Relaxed point defects in Mn2SiO4 (Pnma)

Each is one defect in a periodic cell, named by the atoms that it adds and removes. Nearby atoms may have rearranged, and its site needn't be the most stable one. Unless it was free, the lattice is the bulk crystal's, which may come from another functional.

One interstitial O atom (Mn32O65Si16, net moment 2 μB), relaxed in r2SCAN+U with the lattice free:
113
Lattice="-0.0542 6.2843 9.7726 -0.1086 0.0001 19.5452 10.5803 0 4.8272" pbc="T T T"
O 0.488 1.57 3.466
O 3.516 0.262 3.821
Si 4.232 1.57 4.514
O 4.269 1.57 6.134
O 1.69 3.358 6.302
Mn 2.246 1.569 7.342
Si 9.56 1.57 7.599
O 8.855 0.247 8.262
O 0.987 4.694 8.589
O 3.579 0.258 8.724
O 5.802 1.57 8.721
O 3.579 2.881 8.724
O 0.841 1.57 8.99
Si 4.29 1.57 9.412
Mn 10.535 0.011 9.728
Mn 10.535 3.128 9.728
Mn 2.973 4.698 9.688
Mn 0.037 0.093 9.78
Mn 7.577 1.57 9.846
Mn 0.037 3.046 9.78
O 7.187 3.617 10.629
O 4.791 4.649 10.792
O 4.352 1.57 11.033
O 9.681 1.57 10.97
O 1.573 3.344 11.08
O 1.629 5.98 11.153
Si 0.902 4.675 11.804
Mn 2.297 1.569 12.124
O 7.319 1.57 12.098
Mn 5.599 0.131 12.175
Mn 5.6 3.008 12.175
Mn 8.258 4.765 12.19
Mn 5.195 6.257 12.195
Si 8.905 1.57 12.402
O 0.418 1.57 13.226
O 9.134 0.214 13.334
O 9.135 2.925 13.335
O 6.303 4.684 13.349
O 0.845 4.689 13.413
O 3.349 0.267 13.596
O 3.349 2.872 13.596
O 5.586 1.569 13.832
Si 4.034 1.57 14.308
Mn 2.885 4.703 14.536
Mn -0.055 0.006 14.659
Mn -0.055 3.133 14.658
Mn 7.46 1.57 14.822
Si 6.26 4.709 14.97
O 4.727 4.718 15.599
O 6.957 3.411 15.69
O 6.962 6.022 15.66
O 9.456 1.57 15.809
O 4.042 1.57 15.94
O 10.001 4.572 15.85
O 1.669 3.442 16.046
O 1.636 6.066 16.075
Si 0.948 4.739 16.743
Mn 5.11 0.004 17.033
Mn 2.177 1.569 17.026
Mn 5.11 3.136 17.033
Mn 8.17 4.694 17.127
Mn 5.211 6.28 17.066
Si 9.47 1.57 17.423
O 8.762 0.255 18.104
O 0.382 1.57 18.114
O 8.762 2.885 18.104
O 6.133 4.629 18.206
O 5.633 1.57 18.444
O 0.933 4.729 18.362
O 3.418 0.253 18.506
O 3.418 2.886 18.506
Si 4.14 1.57 19.167
Mn 7.486 1.57 19.518
Mn -0.105 3.158 19.492
Mn 2.918 4.726 19.46
Si 6.214 4.606 19.827
O 7.132 5.807 20.402
O 6.825 3.264 20.545
O 4.736 4.775 20.565
O 9.509 1.57 20.652
O 4.141 1.57 20.789
O 1.575 3.443 20.925
O 10.013 4.699 20.895
O 1.518 6.079 20.852
Si 0.847 4.748 21.576
Mn 2.18 1.57 21.901
Mn 5.141 3.167 21.967
Mn 8.204 4.658 21.963
Si 9.446 1.57 22.264
O 8.736 0.266 22.958
O 8.736 2.873 22.958
O 6.249 4.739 23.121
O 0.79 4.735 23.185
O 5.64 1.57 23.383
O 3.408 2.878 23.366
Mn 2.83 4.72 24.309
Mn 7.48 1.57 24.448
Si 6.205 4.714 24.743
O 6.907 3.402 25.433
O 4.672 4.706 25.372
O 9.502 1.57 25.521
O 6.902 6.012 25.463
O 9.946 4.851 25.623
O 1.615 5.981 25.819
Si 0.894 4.684 26.515
Mn 5.156 3.144 26.838
Mn 8.115 4.73 26.9
O 8.746 2.892 27.807
O 6.079 4.795 27.978
Mn -0.16 6.265 29.265
Si 6.159 4.818 29.599
O 6.77 6.159 30.318
O 9.959 4.724 30.668
